Relaxed surfaces of MnGeCoNi (P42/mmc)

Miller indices refer to the conventional cell with roughly a = 4.0 Å, c = 5.8 Å. A slab's termination, or an adsorbate's site, needn't be the most stable one. Unless it was free, the lattice is the bulk crystal's, which may come from another functional.

A (112) slab (10 Co, 10 Ge, 10 Mn and 10 Ni atoms, net moment 49.5 μB), relaxed in RPBE:
40
Lattice="5.6935 0 0 0 8.3743 0 0 0 22.6304" pbc="T T F"
Mn 1.441 3.665 7.033
Mn 1.405 7.853 7.033
Ge 4.267 3.662 7.061
Ge 4.273 7.85 7.061
Co 2.954 1.571 7.292
Ni 5.634 1.569 7.262
Ni 2.907 5.756 7.262
Co 5.587 5.758 7.292
Ge 1.434 1.611 9.183
Ni 0 3.681 9.21
Ge 1.413 5.799 9.183
Ni 2.847 7.868 9.21
Mn 4.261 1.618 9.295
Co 2.853 3.716 9.256
Mn 4.279 5.805 9.295
Co 5.687 7.903 9.256
Co 0.035 1.758 11.315
Ni 2.815 1.758 11.315
Mn 1.423 3.852 11.315
Ge 4.27 3.852 11.315
Ni 0.031 5.946 11.315
Co 2.812 5.946 11.315
Mn 1.423 8.039 11.315
Ge 4.27 8.039 11.315
Mn 4.261 1.899 13.336
Mn 4.279 6.086 13.336
Ge 1.434 1.905 13.447
Ni 2.847 4.023 13.421
Co 5.687 3.988 13.375
Ge 1.413 6.092 13.447
Ni 0 8.21 13.421
Co 2.853 8.175 13.375
Co 2.954 1.945 15.339
Co 5.587 6.133 15.339
Ni 5.634 1.947 15.369
Ni 2.907 6.135 15.369
Mn 1.405 4.039 15.597
Ge 4.273 4.041 15.569
Mn 1.441 8.226 15.597
Ge 4.267 8.229 15.569

A (112) slab with C added as an adsorbate (1 C, 20 Co, 20 Ge, 20 Mn and 20 Ni atoms, net moment 96.9 μB), relaxed in RPBE with the first 48 atoms held:
81
Lattice="5.6935 8.3743 0 -5.6935 8.3743 0 0 0 22.6304" pbc="T T F"
Ge -1.426 3.662 5.811
Mn 1.441 3.665 5.783
Ge -1.42 7.85 5.811
Ge 4.273 7.85 5.811
Mn -4.288 7.853 5.783
Mn 1.405 7.853 5.783
Ge -1.426 12.037 5.811
Mn 1.441 12.04 5.783
Ni -0.06 1.569 6.012
Ni -2.787 5.756 6.012
Co -0.107 5.758 6.042
Ni 2.907 5.756 6.012
Co -2.74 9.946 6.042
Ni -0.06 9.944 6.012
Co 2.954 9.946 6.042
Co -0.107 14.133 6.042
Ge 1.413 5.799 7.933
Ge -4.26 9.986 7.933
Ge 1.434 9.986 7.933
Ge 1.413 14.173 7.933
Ni 0 3.681 7.96
Mn -1.415 5.805 8.045
Ni -2.847 7.868 7.96
Co -0.006 7.903 8.006
Ni 2.847 7.868 7.96
Mn -1.432 9.992 8.045
Mn 4.261 9.992 8.045
Co -2.841 12.09 8.006
Ni 0 12.055 7.96
Co 2.853 12.09 8.006
Mn -1.415 14.179 8.045
Co -0.006 16.277 8.006
Co 0.035 1.758 10.065
Ge -1.423 3.852 10.065
Mn 1.423 3.852 10.065
Co -2.882 5.946 10.065
Ni 0.031 5.946 10.065
Co 2.812 5.946 10.065
Mn -4.27 8.039 10.065
Ge -1.423 8.039 10.065
Mn 1.423 8.039 10.065
Ge 4.27 8.039 10.065
Ni -2.878 10.133 10.065
Co 0.035 10.133 10.065
Ni 2.815 10.133 10.065
Ge -1.423 12.226 10.065
Mn 1.423 12.226 10.065
Ni 0.031 14.32 10.065
Mn -1.422 6.086 12.096
Ni 0.006 8.188 12.149
Co 2.839 8.17 12.119
Mn -1.388 10.281 12.075
Ge 1.424 10.279 12.139
Mn 4.254 10.277 12.128
Co 0.003 12.387 12.118
Mn -1.415 14.475 12.089
Co -0.007 3.962 12.159
Ge 1.408 6.065 12.196
Co -2.844 8.217 12.167
Ge -4.253 10.291 12.163
Ni -2.841 12.384 12.209
Ni 2.828 12.413 12.161
Ge 1.409 14.502 12.195
Ni 0.01 16.615 12.195
Co -0.098 6.102 14.096
Ni 2.877 6.094 14.117
Ni -2.824 6.215 14.126
Co -2.6 10.334 14.135
Ni 0.025 10.343 14.098
Co 2.81 10.328 14.065
Co -0.099 14.566 14.093
Ge -1.52 4.102 14.321
Ge -1.372 8.232 14.299
Mn 1.418 8.195 14.345
Ge 4.179 8.213 14.309
Ge -1.372 12.447 14.305
Mn 1.391 12.475 14.349
Ni -0.371 1.983 14.375
Mn 1.388 3.927 14.399
Mn -4.28 8.379 14.411
C -4.277 10.337 14.829

A (112) slab with O added as an adsorbate (20 Co, 20 Ge, 20 Mn, 20 Ni and 1 O atoms, net moment 98.3 μB), relaxed in RPBE with the first 48 atoms held:
81
Lattice="5.6935 8.3743 0 -5.6935 8.3743 0 0 0 22.6304" pbc="T T F"
Ge -1.426 3.662 5.811
Mn 1.441 3.665 5.783
Ge -1.42 7.85 5.811
Ge 4.273 7.85 5.811
Mn -4.288 7.853 5.783
Mn 1.405 7.853 5.783
Ge -1.426 12.037 5.811
Mn 1.441 12.04 5.783
Ni -0.06 1.569 6.012
Ni -2.787 5.756 6.012
Co -0.107 5.758 6.042
Ni 2.907 5.756 6.012
Co -2.74 9.946 6.042
Ni -0.06 9.944 6.012
Co 2.954 9.946 6.042
Co -0.107 14.133 6.042
Ge 1.413 5.799 7.933
Ge -4.26 9.986 7.933
Ge 1.434 9.986 7.933
Ge 1.413 14.173 7.933
Ni 0 3.681 7.96
Mn -1.415 5.805 8.045
Ni -2.847 7.868 7.96
Co -0.006 7.903 8.006
Ni 2.847 7.868 7.96
Mn -1.432 9.992 8.045
Mn 4.261 9.992 8.045
Co -2.841 12.09 8.006
Ni 0 12.055 7.96
Co 2.853 12.09 8.006
Mn -1.415 14.179 8.045
Co -0.006 16.277 8.006
Co 0.035 1.758 10.065
Ge -1.423 3.852 10.065
Mn 1.423 3.852 10.065
Co -2.882 5.946 10.065
Ni 0.031 5.946 10.065
Co 2.812 5.946 10.065
Mn -4.27 8.039 10.065
Ge -1.423 8.039 10.065
Mn 1.423 8.039 10.065
Ge 4.27 8.039 10.065
Ni -2.878 10.133 10.065
Co 0.035 10.133 10.065
Ni 2.815 10.133 10.065
Ge -1.423 12.226 10.065
Mn 1.423 12.226 10.065
Ni 0.031 14.32 10.065
Mn -1.417 6.082 12.1
Co 2.841 8.165 12.116
Ge -4.25 10.287 12.148
Mn -1.41 10.278 12.085
Mn 4.25 10.274 12.096
Co 0.004 12.381 12.119
Mn -1.409 14.473 12.095
Co 0.001 3.957 12.155
Ge 1.41 6.06 12.194
Co -2.844 8.205 12.157
Ni 0.006 8.192 12.153
Ge 1.427 10.276 12.153
Ni -2.848 12.383 12.208
Ni 2.831 12.409 12.158
Ge 1.411 14.5 12.19
Ni 0.019 16.621 12.216
Co -0.078 6.09 14.096
Ni 2.87 6.083 14.118
Ni -2.83 6.206 14.126
Co -2.589 10.328 14.141
Ni 0 10.332 14.097
Co 2.867 10.326 14.061
Co -0.075 14.56 14.096
Ni -0.292 1.958 14.221
Ge -1.499 4.092 14.31
Ge -1.363 8.208 14.298
Mn 1.43 8.202 14.346
Ge 4.19 8.195 14.302
Ge -1.356 12.455 14.305
Mn 1.406 12.452 14.352
Mn 1.405 3.9 14.474
Mn -4.248 8.388 14.487
O -4.25 10.337 15.168

A (112) slab (20 Co, 20 Ge, 20 Mn and 20 Ni atoms, net moment 98.5 μB), relaxed in RPBE with the first 48 atoms held:
80
Lattice="5.6935 8.3743 0 -5.6935 8.3743 0 0 0 22.6304" pbc="T T F"
Ge -1.426 3.662 5.811
Mn 1.441 3.665 5.783
Ge -1.42 7.85 5.811
Ge 4.273 7.85 5.811
Mn -4.288 7.853 5.783
Mn 1.405 7.853 5.783
Ge -1.426 12.037 5.811
Mn 1.441 12.04 5.783
Ni -0.06 1.569 6.012
Ni -2.787 5.756 6.012
Co -0.107 5.758 6.042
Ni 2.907 5.756 6.012
Co -2.74 9.946 6.042
Ni -0.06 9.944 6.012
Co 2.954 9.946 6.042
Co -0.107 14.133 6.042
Ge 1.413 5.799 7.933
Ge -4.26 9.986 7.933
Ge 1.434 9.986 7.933
Ge 1.413 14.173 7.933
Ni 0 3.681 7.96
Mn -1.415 5.805 8.045
Ni -2.847 7.868 7.96
Co -0.006 7.903 8.006
Ni 2.847 7.868 7.96
Mn -1.432 9.992 8.045
Mn 4.261 9.992 8.045
Co -2.841 12.09 8.006
Ni 0 12.055 7.96
Co 2.853 12.09 8.006
Mn -1.415 14.179 8.045
Co -0.006 16.277 8.006
Co 0.035 1.758 10.065
Ge -1.423 3.852 10.065
Mn 1.423 3.852 10.065
Co -2.882 5.946 10.065
Ni 0.031 5.946 10.065
Co 2.812 5.946 10.065
Mn -4.27 8.039 10.065
Ge -1.423 8.039 10.065
Mn 1.423 8.039 10.065
Ge 4.27 8.039 10.065
Ni -2.878 10.133 10.065
Co 0.035 10.133 10.065
Ni 2.815 10.133 10.065
Ge -1.423 12.226 10.065
Mn 1.423 12.226 10.065
Ni 0.031 14.32 10.065
Co -0.009 3.995 12.126
Mn -1.415 6.092 12.082
Co -2.839 8.184 12.123
Co 2.857 8.175 12.127
Mn -1.434 10.281 12.084
Mn 4.261 10.277 12.084
Co -0.007 12.367 12.122
Mn -1.409 14.466 12.087
Ge 1.411 6.099 12.201
Ni -0.002 8.217 12.172
Ge -4.257 10.29 12.192
Ge 1.436 10.282 12.192
Ni -2.846 12.409 12.172
Ni 2.848 12.401 12.168
Ge 1.414 14.473 12.189
Ni 0.002 16.592 12.168
Ni -0.056 1.956 14.112
Ni -2.788 6.14 14.108
Co -0.111 6.138 14.087
Ni 2.921 6.141 14.123
Co -2.742 10.331 14.084
Ni -0.056 10.324 14.11
Co 2.952 10.317 14.082
Co -0.094 14.512 14.084
Ge -1.424 4.044 14.315
Mn 1.405 4.05 14.345
Mn -4.247 8.237 14.348
Ge -1.427 8.238 14.317
Mn 1.444 8.226 14.347
Ge 4.276 8.234 14.317
Ge -1.413 12.422 14.316
Mn 1.408 12.414 14.346
